Relaxed point defects in BiInO4 (P2/c)

Each is one defect in a periodic cell, named by the atoms that it adds and removes. Nearby atoms may have rearranged, and its site needn't be the most stable one. Unless it was free, the lattice is the bulk crystal's, which may come from another functional.

In in place of one Bi atom (Bi15In17O64, charge -2), loosely relaxed in r2SCAN+rVV10:
96
Lattice="9.8781 -5.8443 -0.0953 -9.8781 -5.8443 0.0953 0.1996 -5.8443 -10.7473" pbc="T T T"
O 8.875 -12.203 -10.51
O -1.106 -15.106 -10.361
O 3.958 -12.257 -10.399
O -0.972 -12.208 -10.364
O -5.868 -12.247 -10.314
O -6.036 -9.344 -10.286
O -1.109 -9.316 -10.317
O 3.794 -9.332 -10.344
In 0.176 -16.432 -9.405
In -2.275 -13.629 -9.404
In 2.624 -13.63 -9.407
Bi -4.744 -10.648 -9.364
Bi 0.174 -10.628 -9.405
Bi 5.089 -10.646 -9.444
In -2.254 -7.685 -9.381
In 2.603 -7.685 -9.43
O 1.313 -12.213 -8.452
O 6.212 -12.248 -8.499
O -3.438 -9.339 -8.472
O 1.47 -9.327 -8.499
O 6.391 -9.349 -8.528
O 1.461 -15.109 -8.448
O -3.616 -12.259 -8.414
O 1.342 -6.367 -8.402
O -0.979 -11.128 -7.682
O 3.943 -11.11 -7.701
O 3.777 -8.183 -7.687
O -1.021 -5.313 -7.664
O -1.204 -14.013 -7.601
O -5.885 -11.112 -7.62
O -6.081 -8.184 -7.561
O -1.158 -8.208 -7.631
In 7.566 -9.825 -6.796
Bi 5.089 -6.894 -6.778
Bi 0.132 -6.838 -6.768
Bi 0.15 -12.746 -6.746
In -7.32 -9.806 -6.682
In -2.335 -9.797 -6.707
In 2.579 -9.765 -6.742
Bi -4.808 -6.877 -6.662
O 1.407 -14.042 -5.778
O 1.257 -11.136 -5.769
O 6.192 -11.134 -5.791
O -3.516 -8.2 -5.76
O 1.389 -8.186 -5.803
O 6.364 -8.213 -5.848
O -3.673 -11.14 -5.703
O 1.276 -5.297 -5.705
O -1.045 -12.256 -5.035
O 3.723 -9.335 -4.991
O -1.021 -6.433 -4.977
O 3.911 -6.426 -5.046
O -6.159 -9.357 -4.91
O -1.224 -9.365 -4.946
O -5.983 -6.41 -4.934
O -1.219 -3.516 -4.922
Bi 5.013 -10.646 -4.079
In 2.522 -7.731 -4.059
In 7.508 -7.732 -4.1
Bi -4.864 -10.66 -3.983
Bi 0.074 -10.676 -4.045
In -7.338 -7.751 -3.953
In -2.39 -7.753 -4.015
Bi 0.074 -4.832 -4.018
O 6.312 -9.342 -3.17
O 1.164 -12.28 -3.088
O -3.561 -9.365 -3.06
O 1.377 -9.366 -3.146
O 6.113 -6.43 -3.116
O 1.382 -3.527 -3.124
O -3.752 -6.414 -3.036
O 1.188 -6.417 -3.032
O -1.125 -11.139 -2.354
O 3.82 -5.297 -2.36
O -1.267 -8.194 -2.279
O 3.656 -8.208 -2.305
O -6.042 -5.289 -2.27
O -1.106 -5.289 -2.292
O -1.245 -2.339 -2.256
O -6.219 -8.196 -2.204
In 2.458 -9.824 -1.36
Bi 4.937 -6.892 -1.38
In 2.481 -3.952 -1.355
In -2.411 -9.808 -1.279
Bi -4.922 -6.877 -1.304
Bi -0.002 -6.902 -1.318
In -2.431 -3.92 -1.317
Bi 0.017 -0.993 -1.294
O 1.339 -8.175 -0.455
O 6.245 -8.185 -0.468
O 1.176 -11.163 -0.395
O -3.655 -8.188 -0.401
O -3.794 -5.265 -0.359
O 1.13 -5.286 -0.379
O 6.029 -5.265 -0.442
O 1.3 -2.367 -0.429

In in place of one Bi atom (Bi15In17O64, charge -1, atomic moments summing to 0.8 μB), loosely relaxed in r2SCAN+rVV10:
96
Lattice="9.8781 -5.8443 -0.0953 -9.8781 -5.8443 0.0953 0.1996 -5.8443 -10.7473" pbc="T T T"
O 8.858 -12.22 -10.526
O -0.959 -12.225 -10.369
O 3.966 -12.244 -10.418
O 3.81 -9.328 -10.355
O -1.115 -15.141 -10.337
O -5.864 -12.249 -10.313
O -6.084 -9.359 -10.253
O -1.113 -9.326 -10.322
In 0.164 -16.52 -9.409
In -2.287 -13.59 -9.393
In 2.64 -13.587 -9.419
Bi -4.748 -10.648 -9.362
Bi 0.173 -10.63 -9.406
Bi 5.094 -10.645 -9.446
In -2.268 -7.701 -9.38
In 2.615 -7.698 -9.434
O 6.433 -9.361 -8.557
O 1.454 -15.141 -8.467
O 6.208 -12.252 -8.501
O -3.453 -9.336 -8.463
O 1.474 -9.336 -8.496
O -3.621 -12.248 -8.395
O 1.299 -12.233 -8.446
O 1.357 -6.376 -8.39
O -0.996 -11.135 -7.69
O 3.937 -11.116 -7.714
O 3.797 -8.197 -7.697
O -1.022 -5.335 -7.667
O -1.138 -14.048 -7.64
O -5.897 -11.114 -7.624
O -6.099 -8.182 -7.567
O -1.149 -8.218 -7.639
In 7.575 -9.833 -6.802
Bi 0.129 -6.853 -6.751
Bi 5.08 -6.89 -6.769
Bi 0.134 -12.719 -6.723
In -7.292 -9.809 -6.652
In -2.339 -9.791 -6.701
In 2.591 -9.765 -6.737
Bi -4.812 -6.877 -6.664
O 6.388 -8.201 -5.878
O 1.411 -14.037 -5.805
O 1.253 -11.123 -5.761
O 6.187 -11.129 -5.797
O -3.516 -8.191 -5.76
O 1.399 -8.186 -5.799
O -3.679 -11.135 -5.701
O 1.272 -5.289 -5.716
O -1.057 -12.241 -5.024
O 3.735 -9.323 -4.991
O -1.021 -6.423 -4.972
O 3.905 -6.415 -5.043
O -6.147 -9.338 -4.902
O -1.22 -9.349 -4.944
O -5.99 -6.4 -4.943
O -1.214 -3.503 -4.936
Bi 5.013 -10.646 -4.079
In 2.532 -7.731 -4.052
In 7.499 -7.735 -4.107
Bi -4.862 -10.652 -3.982
Bi 0.072 -10.658 -4.035
In -7.339 -7.742 -3.959
In -2.387 -7.744 -4.008
Bi 0.076 -4.816 -4.026
O 6.302 -9.332 -3.172
O 1.166 -12.27 -3.092
O 1.372 -9.351 -3.132
O -3.569 -9.347 -3.065
O 6.12 -6.421 -3.119
O 1.379 -3.512 -3.126
O -3.744 -6.405 -3.029
O 1.2 -6.402 -3.04
O 3.828 -5.292 -2.363
O -1.119 -11.13 -2.342
O -1.268 -8.191 -2.253
O 3.634 -8.197 -2.277
O -6.038 -5.284 -2.264
O -1.102 -5.28 -2.299
O -1.255 -2.342 -2.262
O -6.219 -8.189 -2.204
In 2.449 -9.83 -1.355
Bi 4.947 -6.89 -1.389
In 2.485 -3.949 -1.361
In -2.433 -9.809 -1.301
Bi -4.919 -6.878 -1.303
Bi 0.014 -6.879 -1.336
In -2.443 -3.924 -1.322
Bi 0.018 -1.011 -1.312
O 6.224 -8.202 -0.461
O 1.171 -11.182 -0.391
O -3.638 -8.185 -0.396
O 1.282 -8.207 -0.417
O 1.147 -5.293 -0.37
O 6.041 -5.269 -0.439
O 1.293 -2.377 -0.423
O -3.789 -5.273 -0.347

Bi in place of one In atom (Bi41In39O160, charge +2), relaxed in r2SCAN+rVV10:
240
Lattice="-14.9169 0 5.5166 -9.7782 -11.6887 -5.2783 9.7782 -11.6887 5.2783" pbc="T T T"
In -7.335 -13.577 -3.958
Bi -9.844 -10.69 -3.945
O -8.515 -15.174 -3.019
O -8.677 -12.223 -2.959
O -8.481 -9.353 -3.038
O -13.609 -12.246 -2.913
O -6.03 -16.973 -2.262
O -6.032 -11.13 -2.268
O -11.145 -14.04 -2.157
O -6.214 -14.027 -2.203
O -15.912 -11.142 -2.169
O -10.969 -11.127 -2.201
O -6.2 -8.202 -2.229
Bi -4.909 -18.573 -1.302
In -7.381 -15.646 -1.272
In -2.473 -15.633 -1.333
Bi -4.919 -12.734 -1.278
In -2.437 -9.807 -1.316
Bi -4.876 -6.849 -1.271
In -12.318 -15.648 -1.217
Bi -14.792 -12.74 -1.199
Bi -9.858 -12.742 -1.234
In -7.38 -9.86 -1.231
In -12.337 -9.804 -1.217
Bi -9.881 -6.911 -1.205
O -3.607 -19.881 -0.395
O -3.632 -14.043 -0.373
O -8.523 -8.2 -0.371
O -3.629 -8.2 -0.384
O -3.618 -2.354 -0.385
O -8.724 -16.981 -0.28
O -3.781 -16.986 -0.328
O -13.504 -14.05 -0.284
O -8.56 -14.044 -0.33
O -8.752 -11.142 -0.274
O -3.801 -11.129 -0.332
O -13.495 -8.19 -0.297
O -8.741 -5.31 -0.294
O -3.79 -5.258 -0.325
O -18.437 -14.038 -0.244
O -18.615 -11.126 -0.198
O -13.674 -11.141 -0.23
O -1.296 -21.019 0.426
O -6.076 -18.097 0.425
O -1.13 -18.101 0.395
O -1.328 -15.175 0.412
O -6.111 -12.221 0.42
O -1.157 -12.246 0.377
O -1.321 -9.344 0.44
O -6.089 -6.396 0.414
O -1.157 -6.399 0.382
O -1.305 -3.49 0.448
O -1.157 -0.575 0.362
O -11.015 -18.101 0.491
O -11.194 -15.184 0.536
O -6.252 -15.178 0.48
O -15.975 -12.248 0.515
O -11.041 -12.242 0.474
O -11.181 -9.322 0.516
O -6.229 -9.319 0.463
O -11.049 -6.399 0.484
O -6.256 -3.506 0.488
O -16.137 -15.186 0.565
O -20.909 -12.223 0.56
O -16.144 -9.348 0.584
Bi 2.445 -19.475 1.321
Bi -0.039 -16.466 1.318
In 2.444 -13.587 1.321
Bi -0.026 -10.66 1.348
In 2.445 -7.744 1.321
Bi -4.959 -22.354 1.388
In -7.419 -19.436 1.406
In -2.507 -19.429 1.371
Bi -9.898 -16.493 1.435
Bi -4.964 -16.496 1.387
In -7.432 -13.581 1.422
In -2.496 -13.578 1.375
Bi -4.961 -10.646 1.4
In -7.43 -7.738 1.412
In -2.482 -7.743 1.38
Bi -9.908 -4.805 1.444
Bi -4.963 -4.803 1.411
Bi -0.022 -4.811 1.355
In -7.43 -1.891 1.413
In -2.503 -1.9 1.37
Bi -14.843 -16.492 1.466
In -17.304 -13.591 1.509
In -12.377 -13.581 1.467
Bi -19.741 -10.691 1.545
Bi -14.849 -10.664 1.49
Bi -9.925 -10.654 1.453
In -17.301 -7.739 1.51
In -12.388 -7.745 1.473
O -3.667 -21.035 2.297
O 1.12 -18.142 2.283
O -3.661 -15.195 2.301
O 1.286 -15.223 2.252
O 1.091 -12.268 2.307
O -8.603 -9.351 2.329
O -3.67 -9.336 2.309
O 1.267 -9.349 2.256
O 1.102 -6.405 2.313
O -8.614 -3.494 2.345
O -3.672 -3.494 2.315
O -8.629 -21.01 2.364
O -8.758 -18.088 2.395
O -3.829 -18.083 2.365
O -18.504 -15.178 2.433
O -13.554 -15.192 2.392
O -8.613 -15.187 2.36
O -8.79 -12.253 2.402
O -3.846 -12.251 2.355
O -13.556 -9.351 2.397
O -8.792 -6.413 2.388
O -3.846 -6.412 2.351
O -13.558 -3.487 2.401
O -13.717 -18.083 2.466
O -18.65 -12.265 2.517
O -13.729 -12.259 2.457
O -18.513 -9.328 2.455
O -18.677 -6.411 2.485
O -13.73 -6.406 2.454
O 3.719 -17.017 3.005
O 3.74 -11.151 3.01
O -1.342 -19.907 3.103
O -6.135 -16.976 3.112
O -1.154 -16.999 3.055
O -1.344 -14.07 3.106
O 3.587 -14.071 3.061
O -6.139 -11.137 3.111
O -1.201 -11.149 3.067
O -1.359 -8.205 3.133
O 3.58 -8.202 3.071
O -6.144 -5.305 3.115
O -1.196 -5.296 3.075
O -11.281 -19.89 3.246
O -6.31 -19.881 3.175
O -11.066 -16.998 3.173
O -16.017 -16.949 3.202
O -11.248 -14.054 3.218
O -6.309 -14.043 3.174
O -16.02 -11.141 3.21
O -11.089 -11.147 3.169
O -11.242 -8.212 3.211
O -6.303 -8.209 3.16
O -16.025 -5.298 3.207
O -11.082 -5.293 3.16
O -11.243 -2.359 3.207
O -6.299 -2.363 3.161
O -16.185 -14.046 3.263
O -16.195 -8.195 3.271
In 2.399 -15.652 4.022
Bi -0.075 -12.742 4.033
Bi 4.867 -12.739 3.977
In 2.405 -9.808 4.002
In 7.328 -9.808 3.956
Bi -0.067 -6.89 4.038
In -12.427 -21.546 4.108
In -7.472 -21.491 4.096
Bi -9.926 -18.599 4.084
Bi -5.014 -18.568 4.079
In -12.428 -15.65 4.135
In -7.485 -15.655 4.107
In -2.54 -15.655 4.05
Bi -9.951 -12.742 4.125
Bi -5.013 -12.732 4.079
In -7.491 -9.806 4.096
In -2.537 -9.806 4.061
Bi -9.96 -6.89 4.121
Bi -5.014 -6.9 4.078
In -7.487 -3.96 4.095
Bi -9.948 -1.054 4.114
Bi -14.93 -18.537 4.152
Bi -14.895 -12.739 4.181
In -12.431 -9.807 4.155
Bi -14.896 -6.885 4.182
In -12.426 -3.956 4.151
In -17.332 -3.941 4.211
O 1.223 -14.052 4.938
O 5.992 -11.14 4.947
O 1.218 -8.211 4.943
O -3.893 -16.976 5.045
O -8.679 -14.068 5.048
O -3.714 -14.041 4.981
O -3.889 -11.135 5.045
O 1.061 -11.146 4.988
O -8.665 -8.202 5.023
O -3.722 -8.206 4.994
O -3.884 -5.305 5.042
O -13.775 -22.816 5.146
O -13.603 -19.888 5.107
O -8.687 -19.905 5.055
O -8.874 -16.997 5.102
O -13.612 -14.068 5.095
O -13.768 -11.15 5.146
O -8.827 -11.148 5.089
O -13.603 -8.2 5.084
O -13.776 -5.284 5.141
O -8.832 -5.294 5.082
O -13.589 -2.335 5.079
O -13.748 -17.016 5.151
O 3.7 -12.26 5.7
O -6.199 -18.083 5.792
O -1.416 -15.189 5.799
O -6.181 -12.251 5.803
O -1.237 -12.255 5.755
O -1.429 -9.353 5.829
O 3.526 -9.354 5.762
O -6.361 -9.338 5.85
O -11.13 -6.406 5.845
O -6.182 -6.412 5.806
O -11.329 -21.044 5.919
O -11.148 -18.142 5.875
O -11.317 -15.225 5.907
O -6.369 -15.196 5.859
O -11.118 -12.269 5.851
O -11.297 -9.35 5.904
O -11.295 -3.487 5.9
In -2.596 -13.582 6.736
Bi -0.104 -10.654 6.703
In -2.6 -7.736 6.744
Bi -9.99 -16.465 6.839
Bi -5.065 -16.495 6.769
In -7.532 -13.578 6.782
Bi -10.001 -10.659 6.808
Bi -5.068 -10.646 6.756
In -7.545 -7.742 6.778
Bi -10.008 -4.811 6.801
O -8.703 -15.172 7.747
O -3.917 -12.219 7.737
O 1.012 -12.242 7.685
O -8.709 -9.343 7.72
O -3.802 -9.317 7.694
O -8.871 -12.246 7.78
O -8.871 -6.397 7.776
O -1.277 -11.142 8.431
O -6.392 -14.044 8.527
O -6.227 -11.129 8.488
O -6.395 -8.202 8.54
Bi -5.108 -12.733 9.435
